Relaxed structures from a DFT study of the step Cl* + H* → HCl(g) (with both atoms from the first of two neighbouring top atoms that aren't dimerised (SiH-Cl and SiH-H); each site atom also has an outer H) on otherwise H-covered Ge(001)-2×1, with its top layer of Si

They can include metastable forms, forms that only their symmetry keeps from distorting, and reference structures, such as a clean host or a free molecule. Many lattices were held, and may come from another functional. Learned potentials proposed many of the starting structures, and made any amorphous part.

A slab (1 Cl, 96 Ge, 49 H and 16 Si atoms), relaxed in r2SCAN+rVV10 with the first 64 atoms held:
162
Lattice="16.001 0 0 0 16.001 0 0 0 21" pbc="T T F"
H 2 0.829 4.75
H 6 0.829 4.75
H 10.001 0.829 4.75
H 14.001 0.829 4.75
H 2 3.171 4.75
H 6 3.171 4.75
H 10.001 3.171 4.75
H 14.001 3.171 4.75
H 2 4.829 4.75
H 6 4.829 4.75
H 10.001 4.829 4.75
H 14.001 4.829 4.75
H 2 7.171 4.75
H 6 7.171 4.75
H 10.001 7.171 4.75
H 14.001 7.171 4.75
H 2 8.83 4.75
H 6 8.83 4.75
H 10.001 8.83 4.75
H 14.001 8.83 4.75
H 2 11.172 4.75
H 6 11.172 4.75
H 10.001 11.172 4.75
H 14.001 11.172 4.75
H 2 12.83 4.75
H 6 12.83 4.75
H 10.001 12.83 4.75
H 14.001 12.83 4.75
H 2 15.172 4.75
H 6 15.172 4.75
H 10.001 15.172 4.75
H 14.001 15.172 4.75
Ge 2 2 5.75
Ge 6 2 5.75
Ge 10.001 2 5.75
Ge 14.001 2 5.75
Ge 2 6 5.75
Ge 6 6 5.75
Ge 10.001 6 5.75
Ge 14.001 6 5.75
Ge 2 10.001 5.75
Ge 6 10.001 5.75
Ge 10.001 10.001 5.75
Ge 14.001 10.001 5.75
Ge 2 14.001 5.75
Ge 6 14.001 5.75
Ge 10.001 14.001 5.75
Ge 14.001 14.001 5.75
Ge 0 2 7.164
Ge 4 2 7.164
Ge 8.001 2 7.164
Ge 12.001 2 7.164
Ge 0 6 7.164
Ge 4 6 7.164
Ge 8.001 6 7.164
Ge 12.001 6 7.164
Ge 0 10.001 7.164
Ge 4 10.001 7.164
Ge 8.001 10.001 7.164
Ge 12.001 10.001 7.164
Ge 0 14.001 7.164
Ge 4 14.001 7.164
Ge 8.001 14.001 7.164
Ge 12.001 14.001 7.164
Ge 4.039 0 8.579
Ge 7.962 0 8.578
Ge 12.039 0 8.578
Ge 15.963 0 8.578
Ge 4.029 3.995 8.567
Ge 7.978 4.005 8.588
Ge 12.023 4.005 8.588
Ge 15.971 3.995 8.567
Ge 4.036 8 8.577
Ge 7.957 8.001 8.579
Ge 12.043 8 8.58
Ge 15.965 8 8.576
Ge 4.029 12.006 8.567
Ge 7.979 11.996 8.588
Ge 12.023 11.995 8.589
Ge 15.971 12.006 8.567
Ge 2 0 9.894
Ge 10.001 0 9.896
Ge 2 3.999 9.893
Ge 1.999 8 9.896
Ge 9.999 8.001 9.894
Ge 2 12.002 9.893
Ge 10 4.041 9.954
Ge 10 11.96 9.954
Ge 6.001 0 10.097
Ge 14.001 0 10.095
Ge 5.991 3.981 10.065
Ge 14.011 3.983 10.065
Ge 5.995 8.001 10.094
Ge 14.006 8 10.094
Ge 5.99 12.02 10.064
Ge 14.011 12.017 10.065
Ge 2 2 11.257
Ge 10.002 2.003 11.266
Ge 1.999 5.998 11.257
Ge 10.003 6.068 11.341
Ge 10.004 9.933 11.34
Ge 2 10.002 11.257
Ge 2.001 14 11.257
Ge 10.002 13.998 11.266
Ge 5.981 5.965 11.525
Ge 14.018 5.966 11.524
Ge 5.982 10.036 11.524
Ge 14.018 10.034 11.524
Ge 6 2.002 11.563
Ge 14.002 2.001 11.56
Ge 6 13.999 11.563
Ge 14.002 14 11.56
Ge 0.135 2.001 12.846
Ge 3.866 2.002 12.847
Ge 0.13 5.996 12.837
Ge 3.867 5.997 12.838
Ge 0.131 10.005 12.837
Ge 3.867 10.005 12.838
Ge 0.135 14 12.846
Ge 3.866 13.999 12.847
Ge 8.137 2.001 12.853
Ge 11.868 2 12.851
Ge 8.079 5.976 12.86
Ge 11.93 5.991 12.856
Ge 8.079 10.025 12.859
Ge 11.93 10.01 12.857
Ge 8.137 14.001 12.853
Ge 11.868 14.001 12.851
Si 0.796 0 14.044
Si 3.205 0 14.044
Si 0.795 4.002 14.043
Si 3.203 4.002 14.044
Si 0.792 8 14.029
Si 3.202 8 14.029
Si 0.795 11.999 14.043
Si 3.203 11.999 14.044
Si 8.798 0 14.053
Si 11.207 0 14.052
Si 8.799 3.997 14.064
Si 11.214 4.003 14.053
Si 7.705 8.001 14.12
Si 8.799 12.004 14.064
Si 11.214 11.998 14.053
Si 12.146 8 14.169
H 6.232 8.001 14.363
H 13.549 8 14.678
H 11.24 8 15.343
H 0.293 4.003 15.449
H 3.705 4.005 15.45
H 0.298 8 15.437
H 3.694 8.001 15.438
H 0.293 11.996 15.449
H 3.705 11.997 15.45
H 0.296 -0.001 15.45
H 3.704 0.001 15.451
H 8.298 -0.001 15.46
H 11.707 0.001 15.458
H 8.308 3.991 15.473
H 11.705 3.996 15.463
H 8.307 12.009 15.472
H 11.704 12.007 15.463
Cl 8.535 8.002 16.017

A slab (1 Cl, 96 Ge, 49 H and 16 Si atoms), relaxed in rev-vdW-DF2 with the first 64 atoms held:
162
Lattice="16.001 0 0 0 16.001 0 0 0 21" pbc="T T F"
H 2 0.829 4.75
H 6 0.829 4.75
H 10.001 0.829 4.75
H 14.001 0.829 4.75
H 2 3.171 4.75
H 6 3.171 4.75
H 10.001 3.171 4.75
H 14.001 3.171 4.75
H 2 4.829 4.75
H 6 4.829 4.75
H 10.001 4.829 4.75
H 14.001 4.829 4.75
H 2 7.171 4.75
H 6 7.171 4.75
H 10.001 7.171 4.75
H 14.001 7.171 4.75
H 2 8.83 4.75
H 6 8.83 4.75
H 10.001 8.83 4.75
H 14.001 8.83 4.75
H 2 11.172 4.75
H 6 11.172 4.75
H 10.001 11.172 4.75
H 14.001 11.172 4.75
H 2 12.83 4.75
H 6 12.83 4.75
H 10.001 12.83 4.75
H 14.001 12.83 4.75
H 2 15.172 4.75
H 6 15.172 4.75
H 10.001 15.172 4.75
H 14.001 15.172 4.75
Ge 2 2 5.75
Ge 6 2 5.75
Ge 10.001 2 5.75
Ge 14.001 2 5.75
Ge 2 6 5.75
Ge 6 6 5.75
Ge 10.001 6 5.75
Ge 14.001 6 5.75
Ge 2 10.001 5.75
Ge 6 10.001 5.75
Ge 10.001 10.001 5.75
Ge 14.001 10.001 5.75
Ge 2 14.001 5.75
Ge 6 14.001 5.75
Ge 10.001 14.001 5.75
Ge 14.001 14.001 5.75
Ge 0 2 7.164
Ge 4 2 7.164
Ge 8.001 2 7.164
Ge 12.001 2 7.164
Ge 0 6 7.164
Ge 4 6 7.164
Ge 8.001 6 7.164
Ge 12.001 6 7.164
Ge 0 10.001 7.164
Ge 4 10.001 7.164
Ge 8.001 10.001 7.164
Ge 12.001 10.001 7.164
Ge 0 14.001 7.164
Ge 4 14.001 7.164
Ge 8.001 14.001 7.164
Ge 12.001 14.001 7.164
Ge 4.04 0 8.622
Ge 7.96 0 8.621
Ge 12.041 0 8.621
Ge 15.962 0 8.621
Ge 4.029 3.996 8.61
Ge 7.982 4.005 8.63
Ge 12.02 4.005 8.63
Ge 15.972 3.995 8.61
Ge 4.035 8 8.619
Ge 7.949 8.001 8.621
Ge 12.051 8 8.622
Ge 15.964 8.001 8.619
Ge 4.029 12.005 8.61
Ge 7.982 11.996 8.63
Ge 12.021 11.996 8.63
Ge 15.972 12.006 8.61
Ge 2 0 9.978
Ge 10 0 9.976
Ge 2 4 9.979
Ge 10 4.046 10.041
Ge 1.999 8 9.979
Ge 9.999 8 9.964
Ge 2 12.001 9.979
Ge 10.001 11.954 10.041
Ge 5.992 3.979 10.14
Ge 14.01 3.98 10.141
Ge 5.992 12.023 10.139
Ge 14.01 12.019 10.142
Ge 6.001 0 10.177
Ge 14.001 0 10.176
Ge 5.992 8.001 10.178
Ge 14.009 8 10.178
Ge 2 1.999 11.382
Ge 10.001 2.003 11.386
Ge 1.999 5.999 11.382
Ge 2 10.002 11.382
Ge 2.001 14.001 11.382
Ge 10.002 13.998 11.386
Ge 10.006 6.077 11.462
Ge 10.007 9.923 11.462
Ge 5.984 5.962 11.641
Ge 14.016 5.962 11.64
Ge 5.984 10.04 11.64
Ge 14.016 10.037 11.641
Ge 6 2.003 11.68
Ge 14.002 2.002 11.678
Ge 6 13.998 11.679
Ge 14.002 13.998 11.678
Ge 0.132 2.001 13.005
Ge 3.868 2.002 13.006
Ge 8.134 2.001 13.009
Ge 11.87 2 13.008
Ge 0.125 5.996 12.995
Ge 3.872 5.997 12.995
Ge 8.079 5.974 13.015
Ge 11.934 5.992 13.014
Ge 0.126 10.005 12.994
Ge 3.872 10.004 12.995
Ge 8.079 10.028 13.013
Ge 11.933 10.009 13.016
Ge 0.132 13.999 13.005
Ge 3.868 13.999 13.006
Ge 8.134 14 13.008
Ge 11.87 14.001 13.008
Si 0.794 0 14.229
Si 3.206 0 14.229
Si 8.796 0 14.235
Si 11.208 0 14.235
Si 0.794 4.003 14.227
Si 3.205 4.004 14.228
Si 8.799 3.996 14.249
Si 11.216 4.003 14.238
Si 0.79 8 14.211
Si 3.203 8 14.212
Si 0.794 11.997 14.227
Si 3.206 11.997 14.228
Si 8.798 12.005 14.248
Si 11.215 11.998 14.238
Si 7.69 8.001 14.297
Si 12.165 8 14.355
H 6.207 8.001 14.557
H 13.582 7.999 14.864
H 11.254 7.999 15.542
H 0.277 -0.001 15.643
H 3.723 0.001 15.644
H 8.278 -0.001 15.65
H 11.725 0.001 15.649
H 0.274 4.004 15.641
H 3.725 4.007 15.641
H 0.279 8 15.627
H 3.71 8.001 15.63
H 0.274 11.995 15.641
H 3.725 11.996 15.642
H 8.287 3.991 15.664
H 11.725 3.997 15.655
H 8.286 12.008 15.663
H 11.724 12.007 15.655
Cl 8.536 8.004 16.21

A slab (1 Cl, 96 Ge, 49 H and 16 Si atoms), relaxed in PBEsol with the first 64 atoms held:
162
Lattice="16.001 0 0 0 16.001 0 0 0 21" pbc="T T F"
H 2 0.829 4.75
H 6 0.829 4.75
H 10.001 0.829 4.75
H 14.001 0.829 4.75
H 2 3.171 4.75
H 6 3.171 4.75
H 10.001 3.171 4.75
H 14.001 3.171 4.75
H 2 4.829 4.75
H 6 4.829 4.75
H 10.001 4.829 4.75
H 14.001 4.829 4.75
H 2 7.171 4.75
H 6 7.171 4.75
H 10.001 7.171 4.75
H 14.001 7.171 4.75
H 2 8.83 4.75
H 6 8.83 4.75
H 10.001 8.83 4.75
H 14.001 8.83 4.75
H 2 11.172 4.75
H 6 11.172 4.75
H 10.001 11.172 4.75
H 14.001 11.172 4.75
H 2 12.83 4.75
H 6 12.83 4.75
H 10.001 12.83 4.75
H 14.001 12.83 4.75
H 2 15.172 4.75
H 6 15.172 4.75
H 10.001 15.172 4.75
H 14.001 15.172 4.75
Ge 2 2 5.75
Ge 6 2 5.75
Ge 10.001 2 5.75
Ge 14.001 2 5.75
Ge 2 6 5.75
Ge 6 6 5.75
Ge 10.001 6 5.75
Ge 14.001 6 5.75
Ge 2 10.001 5.75
Ge 6 10.001 5.75
Ge 10.001 10.001 5.75
Ge 14.001 10.001 5.75
Ge 2 14.001 5.75
Ge 6 14.001 5.75
Ge 10.001 14.001 5.75
Ge 14.001 14.001 5.75
Ge 0 2 7.164
Ge 4 2 7.164
Ge 8.001 2 7.164
Ge 12.001 2 7.164
Ge 0 6 7.164
Ge 4 6 7.164
Ge 8.001 6 7.164
Ge 12.001 6 7.164
Ge 0 10.001 7.164
Ge 4 10.001 7.164
Ge 8.001 10.001 7.164
Ge 12.001 10.001 7.164
Ge 0 14.001 7.164
Ge 4 14.001 7.164
Ge 8.001 14.001 7.164
Ge 12.001 14.001 7.164
Ge 4.04 0 8.591
Ge 7.96 0 8.59
Ge 12.042 0 8.59
Ge 15.962 0 8.591
Ge 4.03 3.996 8.58
Ge 7.979 4.005 8.6
Ge 12.024 4.005 8.601
Ge 15.97 3.995 8.579
Ge 4.036 8 8.589
Ge 7.953 8.001 8.59
Ge 12.048 8 8.591
Ge 15.963 8.001 8.588
Ge 4.03 12.005 8.58
Ge 7.979 11.996 8.6
Ge 12.024 11.996 8.601
Ge 15.97 12.006 8.58
Ge 2 0 9.919
Ge 10.001 0 9.917
Ge 2 4 9.918
Ge 1.999 8.001 9.919
Ge 10 8 9.91
Ge 2 12.002 9.918
Ge 10 4.044 9.979
Ge 10.001 11.957 9.979
Ge 6.001 0 10.121
Ge 14.002 0 10.12
Ge 5.991 3.98 10.087
Ge 14.011 3.981 10.088
Ge 5.994 8.001 10.118
Ge 14.007 8 10.119
Ge 5.991 12.021 10.087
Ge 14.011 12.019 10.088
Ge 2 2 11.295
Ge 10.002 2.003 11.299
Ge 1.999 5.999 11.293
Ge 2.001 10.002 11.293
Ge 2.001 14.001 11.295
Ge 10.002 13.998 11.299
Ge 10.006 6.072 11.374
Ge 10.007 9.929 11.374
Ge 6 2.002 11.598
Ge 14.003 2.001 11.595
Ge 5.984 5.966 11.557
Ge 14.017 5.966 11.558
Ge 5.985 10.035 11.558
Ge 14.017 10.034 11.558
Ge 6 13.999 11.598
Ge 14.003 14 11.595
Ge 0.135 2.001 12.891
Ge 3.866 2.001 12.892
Ge 8.138 2 12.894
Ge 11.868 1.999 12.893
Ge 0.129 5.996 12.879
Ge 3.87 5.996 12.88
Ge 8.081 5.976 12.901
Ge 11.931 5.992 12.9
Ge 0.13 10.005 12.879
Ge 3.87 10.005 12.88
Ge 8.081 10.025 12.901
Ge 11.93 10.009 12.901
Ge 0.135 14 12.891
Ge 3.866 14 12.892
Ge 8.137 14.001 12.894
Ge 11.868 14.002 12.893
Si 0.8 0 14.089
Si 3.2 0 14.089
Si 8.803 0 14.096
Si 11.202 0 14.095
Si 0.8 4.003 14.086
Si 3.199 4.003 14.086
Si 8.805 3.995 14.104
Si 11.21 4.002 14.094
Si 0.796 8.001 14.071
Si 3.202 8.001 14.072
Si 0.8 11.998 14.085
Si 3.199 11.998 14.086
Si 8.804 12.006 14.104
Si 11.209 12 14.094
Si 7.692 8 14.164
Si 12.135 8 14.221
H 6.198 8.001 14.399
H 13.546 8 14.755
H 11.195 7.999 15.39
H 0.299 -0.001 15.51
H 3.7 0.001 15.511
H 8.301 -0.001 15.517
H 11.704 0.001 15.516
H 0.298 4.004 15.507
H 3.702 4.007 15.507
H 8.313 3.99 15.528
H 11.699 3.995 15.519
H 0.296 8 15.493
H 3.697 8.001 15.495
H 0.297 11.995 15.506
H 3.701 11.996 15.508
H 8.312 12.009 15.527
H 11.699 12.009 15.519
Cl 8.515 8.001 16.072

A slab (96 Ge, 48 H and 16 Si atoms), relaxed in r2SCAN+rVV10 with the first 64 atoms held:
160
Lattice="16.001 0 0 0 16.001 0 0 0 21" pbc="T T F"
H 2 0.829 4.75
H 6 0.829 4.75
H 10.001 0.829 4.75
H 14.001 0.829 4.75
H 2 3.171 4.75
H 6 3.171 4.75
H 10.001 3.171 4.75
H 14.001 3.171 4.75
H 2 4.829 4.75
H 6 4.829 4.75
H 10.001 4.829 4.75
H 14.001 4.829 4.75
H 2 7.171 4.75
H 6 7.171 4.75
H 10.001 7.171 4.75
H 14.001 7.171 4.75
H 2 8.83 4.75
H 6 8.83 4.75
H 10.001 8.83 4.75
H 14.001 8.83 4.75
H 2 11.172 4.75
H 6 11.172 4.75
H 10.001 11.172 4.75
H 14.001 11.172 4.75
H 2 12.83 4.75
H 6 12.83 4.75
H 10.001 12.83 4.75
H 14.001 12.83 4.75
H 2 15.172 4.75
H 6 15.172 4.75
H 10.001 15.172 4.75
H 14.001 15.172 4.75
Ge 2 2 5.75
Ge 6 2 5.75
Ge 10.001 2 5.75
Ge 14.001 2 5.75
Ge 2 6 5.75
Ge 6 6 5.75
Ge 10.001 6 5.75
Ge 14.001 6 5.75
Ge 2 10.001 5.75
Ge 6 10.001 5.75
Ge 10.001 10.001 5.75
Ge 14.001 10.001 5.75
Ge 2 14.001 5.75
Ge 6 14.001 5.75
Ge 10.001 14.001 5.75
Ge 14.001 14.001 5.75
Ge 0 2 7.164
Ge 4 2 7.164
Ge 8.001 2 7.164
Ge 12.001 2 7.164
Ge 0 6 7.164
Ge 4 6 7.164
Ge 8.001 6 7.164
Ge 12.001 6 7.164
Ge 0 10.001 7.164
Ge 4 10.001 7.164
Ge 8.001 10.001 7.164
Ge 12.001 10.001 7.164
Ge 0 14.001 7.164
Ge 4 14.001 7.164
Ge 8.001 14.001 7.164
Ge 12.001 14.001 7.164
Ge 4.038 0 8.577
Ge 7.961 0 8.577
Ge 12.037 0 8.578
Ge 15.963 0 8.579
Ge 4.039 3.999 8.576
Ge 7.968 4.002 8.582
Ge 12.029 4.003 8.583
Ge 15.968 3.999 8.574
Ge 4.039 8 8.576
Ge 7.96 8.001 8.578
Ge 12.04 8 8.574
Ge 15.969 8.001 8.576
Ge 4.039 12.001 8.576
Ge 7.968 11.999 8.582
Ge 12.028 11.998 8.583
Ge 15.968 12.002 8.574
Ge 2.001 0 9.895
Ge 9.998 0 9.896
Ge 2.002 3.999 9.894
Ge 9.997 4.017 9.921
Ge 2.003 8.001 9.896
Ge 10.004 8.001 9.89
Ge 2.002 12.002 9.894
Ge 9.997 11.984 9.921
Ge 5.999 0 10.094
Ge 13.999 0 10.095
Ge 6 3.999 10.09
Ge 14.004 3.988 10.08
Ge 5.998 8 10.095
Ge 14.002 8.001 10.085
Ge 6.001 12.002 10.09
Ge 14.004 12.013 10.08
Ge 2 2 11.259
Ge 9.994 2.001 11.262
Ge 2.004 5.999 11.257
Ge 9.98 6.033 11.288
Ge 2.004 10.002 11.257
Ge 9.98 9.968 11.288
Ge 2 14.001 11.259
Ge 9.994 14.001 11.262
Ge 14.023 5.99 11.538
Ge 14.023 10.011 11.538
Ge 6.002 2 11.561
Ge 13.998 2 11.567
Ge 6.011 5.996 11.558
Ge 6.011 10.005 11.558
Ge 6.002 14.001 11.561
Ge 13.998 14.001 11.567
Ge 0.134 2 12.848
Ge 3.867 2 12.846
Ge 11.859 1.998 12.85
Ge 0.14 5.998 12.846
Ge 3.874 5.999 12.84
Ge 11.89 5.956 12.822
Ge 0.14 10.003 12.846
Ge 3.874 10.003 12.841
Ge 11.89 10.045 12.823
Ge 0.134 14.001 12.848
Ge 3.867 14.001 12.846
Ge 11.859 14.003 12.85
Ge 8.132 2.007 12.853
Ge 8.121 6.081 12.888
Ge 8.121 9.92 12.888
Ge 8.131 13.994 12.853
Si 0.796 0 14.046
Si 3.204 0 14.045
Si 8.788 0 14.049
Si 0.799 3.999 14.047
Si 3.208 4.002 14.044
Si 8.771 4.029 14.033
Si 0.8 8 14.041
Si 3.211 8.001 14.039
Si 11.568 8 14.043
Si 0.799 12.002 14.047
Si 3.208 11.999 14.044
Si 8.77 11.972 14.032
Si 11.197 0 14.051
Si 11.183 3.991 14.053
Si 11.182 12.01 14.053
Si 8.263 8 14.431
H 10.009 8 14.473
H 8.295 4.003 15.448
H 0.299 8 15.448
H 3.708 8.001 15.446
H 12.138 8.001 15.421
H 8.294 11.996 15.448
H 0.296 -0.001 15.453
H 3.704 0 15.451
H 8.291 -0.001 15.457
H 11.701 0.001 15.456
H 0.297 4.003 15.452
H 3.707 4.003 15.45
H 11.692 4.009 15.455
H 0.297 11.997 15.452
H 3.707 11.999 15.451
H 11.691 11.994 15.456

A slab (96 Ge, 48 H and 16 Si atoms), relaxed in rev-vdW-DF2 with the first 64 atoms held:
160
Lattice="16.001 0 0 0 16.001 0 0 0 21" pbc="T T F"
H 2 0.829 4.75
H 6 0.829 4.75
H 10.001 0.829 4.75
H 14.001 0.829 4.75
H 2 3.171 4.75
H 6 3.171 4.75
H 10.001 3.171 4.75
H 14.001 3.171 4.75
H 2 4.829 4.75
H 6 4.829 4.75
H 10.001 4.829 4.75
H 14.001 4.829 4.75
H 2 7.171 4.75
H 6 7.171 4.75
H 10.001 7.171 4.75
H 14.001 7.171 4.75
H 2 8.83 4.75
H 6 8.83 4.75
H 10.001 8.83 4.75
H 14.001 8.83 4.75
H 2 11.172 4.75
H 6 11.172 4.75
H 10.001 11.172 4.75
H 14.001 11.172 4.75
H 2 12.83 4.75
H 6 12.83 4.75
H 10.001 12.83 4.75
H 14.001 12.83 4.75
H 2 15.172 4.75
H 6 15.172 4.75
H 10.001 15.172 4.75
H 14.001 15.172 4.75
Ge 2 2 5.75
Ge 6 2 5.75
Ge 10.001 2 5.75
Ge 14.001 2 5.75
Ge 2 6 5.75
Ge 6 6 5.75
Ge 10.001 6 5.75
Ge 14.001 6 5.75
Ge 2 10.001 5.75
Ge 6 10.001 5.75
Ge 10.001 10.001 5.75
Ge 14.001 10.001 5.75
Ge 2 14.001 5.75
Ge 6 14.001 5.75
Ge 10.001 14.001 5.75
Ge 14.001 14.001 5.75
Ge 0 2 7.164
Ge 4 2 7.164
Ge 8.001 2 7.164
Ge 12.001 2 7.164
Ge 0 6 7.164
Ge 4 6 7.164
Ge 8.001 6 7.164
Ge 12.001 6 7.164
Ge 0 10.001 7.164
Ge 4 10.001 7.164
Ge 8.001 10.001 7.164
Ge 12.001 10.001 7.164
Ge 0 14.001 7.164
Ge 4 14.001 7.164
Ge 8.001 14.001 7.164
Ge 12.001 14.001 7.164
Ge 4.039 0 8.619
Ge 7.958 0 8.618
Ge 12.039 0 8.62
Ge 15.959 0 8.622
Ge 4.042 4 8.618
Ge 7.968 4.002 8.624
Ge 12.027 4.003 8.627
Ge 15.968 3.999 8.616
Ge 4.043 8 8.618
Ge 7.953 8.001 8.621
Ge 12.042 8 8.616
Ge 15.968 8.001 8.618
Ge 4.042 12.001 8.619
Ge 7.968 12 8.624
Ge 12.027 11.998 8.626
Ge 15.967 12.003 8.617
Ge 1.999 0 9.977
Ge 9.998 0 9.975
Ge 2.003 3.999 9.976
Ge 9.994 4.02 10.008
Ge 2.004 8 9.977
Ge 10.002 8 9.968
Ge 2.003 12.002 9.976
Ge 9.995 11.981 10.008
Ge 5.998 0 10.172
Ge 13.997 0 10.176
Ge 6.002 3.998 10.169
Ge 14.003 3.984 10.157
Ge 5.995 8.001 10.179
Ge 14.003 8.001 10.164
Ge 6.002 12.003 10.17
Ge 14.003 12.016 10.158
Ge 2 2 11.383
Ge 9.993 1.999 11.385
Ge 2.005 5.999 11.38
Ge 9.971 6.038 11.415
Ge 2.005 10.002 11.38
Ge 9.971 9.963 11.414
Ge 2.001 14.001 11.383
Ge 9.994 14.002 11.384
Ge 6.001 2 11.678
Ge 13.998 2 11.686
Ge 6.018 5.994 11.678
Ge 14.025 5.988 11.65
Ge 6.018 10.007 11.678
Ge 14.025 10.013 11.651
Ge 6.002 14.002 11.678
Ge 13.998 14.001 11.686
Ge 0.132 1.999 13.008
Ge 3.87 2 13.006
Ge 8.128 2.007 13.012
Ge 11.861 1.997 13.009
Ge 11.893 5.948 12.975
Ge 0.137 5.997 13.003
Ge 3.879 5.997 12.995
Ge 0.137 10.004 13.003
Ge 3.879 10.003 12.995
Ge 11.892 10.053 12.976
Ge 0.132 14.001 13.008
Ge 3.871 14.001 13.006
Ge 8.129 13.995 13.011
Ge 11.861 14.004 13.009
Ge 8.115 6.098 13.063
Ge 8.116 9.903 13.061
Si 0.795 0 14.234
Si 3.207 0 14.232
Si 8.786 0 14.235
Si 11.197 0 14.238
Si 0.798 3.999 14.232
Si 3.21 4.003 14.228
Si 8.765 4.032 14.214
Si 11.18 3.99 14.238
Si 0.799 8 14.223
Si 3.214 8 14.218
Si 11.588 8 14.22
Si 0.798 12.002 14.232
Si 3.21 11.997 14.228
Si 8.765 11.969 14.214
Si 11.179 12.012 14.238
H 10.015 8.001 14.63
Si 8.246 8.001 14.656
H 0.275 -0.001 15.647
H 3.726 0.001 15.646
H 0.276 4.004 15.646
H 3.729 4.005 15.643
H 8.274 3.998 15.64
H 11.712 4.011 15.648
H 0.279 8 15.638
H 3.731 8.001 15.634
H 12.163 8.001 15.613
H 0.276 11.996 15.645
H 3.729 11.997 15.643
H 8.274 12.001 15.639
H 11.711 11.993 15.648
H 8.269 -0.001 15.651
H 11.722 0.001 15.65

A slab (96 Ge, 48 H and 16 Si atoms), relaxed in PBEsol with the first 64 atoms held:
160
Lattice="16.001 0 0 0 16.001 0 0 0 21" pbc="T T F"
H 2 0.829 4.75
H 6 0.829 4.75
H 10.001 0.829 4.75
H 14.001 0.829 4.75
H 2 3.171 4.75
H 6 3.171 4.75
H 10.001 3.171 4.75
H 14.001 3.171 4.75
H 2 4.829 4.75
H 6 4.829 4.75
H 10.001 4.829 4.75
H 14.001 4.829 4.75
H 2 7.171 4.75
H 6 7.171 4.75
H 10.001 7.171 4.75
H 14.001 7.171 4.75
H 2 8.83 4.75
H 6 8.83 4.75
H 10.001 8.83 4.75
H 14.001 8.83 4.75
H 2 11.172 4.75
H 6 11.172 4.75
H 10.001 11.172 4.75
H 14.001 11.172 4.75
H 2 12.83 4.75
H 6 12.83 4.75
H 10.001 12.83 4.75
H 14.001 12.83 4.75
H 2 15.172 4.75
H 6 15.172 4.75
H 10.001 15.172 4.75
H 14.001 15.172 4.75
Ge 2 2 5.75
Ge 6 2 5.75
Ge 10.001 2 5.75
Ge 14.001 2 5.75
Ge 2 6 5.75
Ge 6 6 5.75
Ge 10.001 6 5.75
Ge 14.001 6 5.75
Ge 2 10.001 5.75
Ge 6 10.001 5.75
Ge 10.001 10.001 5.75
Ge 14.001 10.001 5.75
Ge 2 14.001 5.75
Ge 6 14.001 5.75
Ge 10.001 14.001 5.75
Ge 14.001 14.001 5.75
Ge 0 2 7.164
Ge 4 2 7.164
Ge 8.001 2 7.164
Ge 12.001 2 7.164
Ge 0 6 7.164
Ge 4 6 7.164
Ge 8.001 6 7.164
Ge 12.001 6 7.164
Ge 0 10.001 7.164
Ge 4 10.001 7.164
Ge 8.001 10.001 7.164
Ge 12.001 10.001 7.164
Ge 0 14.001 7.164
Ge 4 14.001 7.164
Ge 8.001 14.001 7.164
Ge 12.001 14.001 7.164
Ge 4.04 0 8.59
Ge 7.96 0 8.59
Ge 12.04 0 8.59
Ge 15.961 0 8.591
Ge 4.042 4 8.59
Ge 7.966 4.002 8.595
Ge 12.028 4.003 8.596
Ge 15.966 3.999 8.586
Ge 4.042 8 8.589
Ge 7.956 8.001 8.59
Ge 12.039 8 8.587
Ge 15.967 8.001 8.587
Ge 4.041 12.001 8.59
Ge 7.966 11.999 8.594
Ge 12.028 11.998 8.596
Ge 15.965 12.002 8.586
Ge 2 0 9.918
Ge 10 0 9.917
Ge 2.001 4 9.917
Ge 9.996 4.019 9.947
Ge 2.001 8 9.917
Ge 10.001 8 9.914
Ge 2 12.001 9.917
Ge 9.996 11.983 9.947
Ge 6 0 10.119
Ge 14 0 10.119
Ge 6.002 4 10.117
Ge 14.002 3.987 10.104
Ge 5.999 8.001 10.121
Ge 14.001 8.001 10.108
Ge 6.002 12.002 10.117
Ge 14.001 12.013 10.104
Ge 2 2 11.293
Ge 9.995 2 11.297
Ge 2.004 6 11.291
Ge 9.976 6.034 11.328
Ge 2.004 10.001 11.291
Ge 9.976 9.967 11.327
Ge 2 14.001 11.294
Ge 9.994 14.002 11.297
Ge 6.002 2 11.598
Ge 13.999 2 11.601
Ge 6.018 5.997 11.596
Ge 14.023 5.99 11.571
Ge 6.018 10.004 11.597
Ge 14.023 10.01 11.571
Ge 6.002 14.001 11.598
Ge 13.999 14.001 11.601
Ge 0.135 2 12.89
Ge 3.866 2 12.889
Ge 8.133 2.008 12.896
Ge 11.86 1.997 12.892
Ge 0.14 5.996 12.888
Ge 3.875 5.999 12.88
Ge 11.888 5.952 12.866
Ge 8.123 6.091 12.945
Ge 8.124 9.91 12.944
Ge 0.14 10.004 12.888
Ge 3.875 10.002 12.88
Ge 11.888 10.049 12.867
Ge 0.135 14.001 12.89
Ge 3.866 14.001 12.889
Ge 8.133 13.993 12.896
Ge 11.86 14.004 12.891
Si 0.801 0 14.09
Si 3.2 0 14.088
Si 8.793 0 14.092
Si 11.193 0 14.094
Si 0.804 3.998 14.089
Si 3.204 4.004 14.084
Si 8.775 4.03 14.077
Si 11.178 3.988 14.097
Si 0.805 8 14.082
Si 3.207 8.001 14.078
Si 11.562 8 14.087
Si 0.804 12.002 14.089
Si 3.204 11.997 14.085
Si 8.775 11.971 14.077
Si 11.177 12.013 14.098
Si 8.262 8.001 14.5
H 9.997 8.001 14.567
H 0.298 -0.001 15.511
H 3.701 0.001 15.509
H 8.296 -0.001 15.515
H 11.699 0.001 15.514
H 0.302 4.002 15.509
H 3.705 4.005 15.506
H 8.302 3.999 15.509
H 11.691 4.006 15.514
H 0.304 8 15.503
H 3.705 8.001 15.5
H 12.141 8.001 15.479
H 0.302 11.997 15.509
H 3.704 11.997 15.506
H 8.302 12 15.509
H 11.69 11.997 15.514
